Relaxed surfaces of TlTbSe2 (R-3m)

Miller indices refer to the conventional cell with roughly a = 4.2 Å, c = 23.2 Å. A slab's termination, or an adsorbate's site, needn't be the most stable one. Unless it was free, the lattice is the bulk crystal's, which may come from another functional.

A (10-14) slab (10 Se, 5 Tb and 5 Tl atoms), relaxed in r2SCAN+rVV10:
20
Lattice="4.1579 0 0 0 9.0807 0 0 0 27.9543" pbc="T T F"
Tl 2.079 3.33 7.827
Se 0 5.896 7.792
Se 0 0.698 8.008
Tb 2.079 7.783 8.126
Se 2.079 7.905 10.849
Tb 0 0.846 10.87
Tl 0 5.375 10.913
Se 2.079 2.809 11.052
Se 0 0.677 13.733
Tb 2.079 2.636 13.977
Tl 2.079 7.177 13.977
Se 0 4.596 14.221
Se 2.079 2.464 16.902
Tl 0 8.979 17.041
Tb 0 4.427 17.084
Se 2.079 6.448 17.105
Tb 2.079 6.571 19.829
Se 0 4.575 19.946
Tl 2.079 1.943 20.127
Se 0 8.458 20.163

A (10-14) slab (14 Se, 7 Tb and 7 Tl atoms), relaxed in r2SCAN+rVV10 with the first 10 atoms held:
28
Lattice="4.1579 0 0 0 9.0807 0 0 0 34.067" pbc="T T F"
Tb 2.079 2.636 13.977
Tl 2.079 7.177 13.977
Se 0 4.627 14.151
Se 2.079 2.55 16.859
Tl 0 0 17.034
Tb 0 4.54 17.034
Se 2.079 6.531 17.208
Se 0 4.454 19.916
Tl 2.079 1.904 20.09
Tb 2.079 6.444 20.09
Tl 2.079 3.31 7.825
Se 0 5.88 7.753
Se 0 0.675 8.02
Tb 2.079 7.758 8.118
Se 2.079 7.862 10.848
Tb 0 0.805 10.879
Tl 0 5.333 10.882
Se 2.079 2.763 11.045
Se 0 0.67 13.764
Se 0 8.411 20.303
Se 2.079 6.318 23.022
Se 2.079 1.219 23.219
Tl 0 3.747 23.185
Tb 0 8.276 23.188
Tb 2.079 1.322 25.949
Se 0 8.406 26.047
Tl 2.079 5.77 26.242
Se 0 3.2 26.314
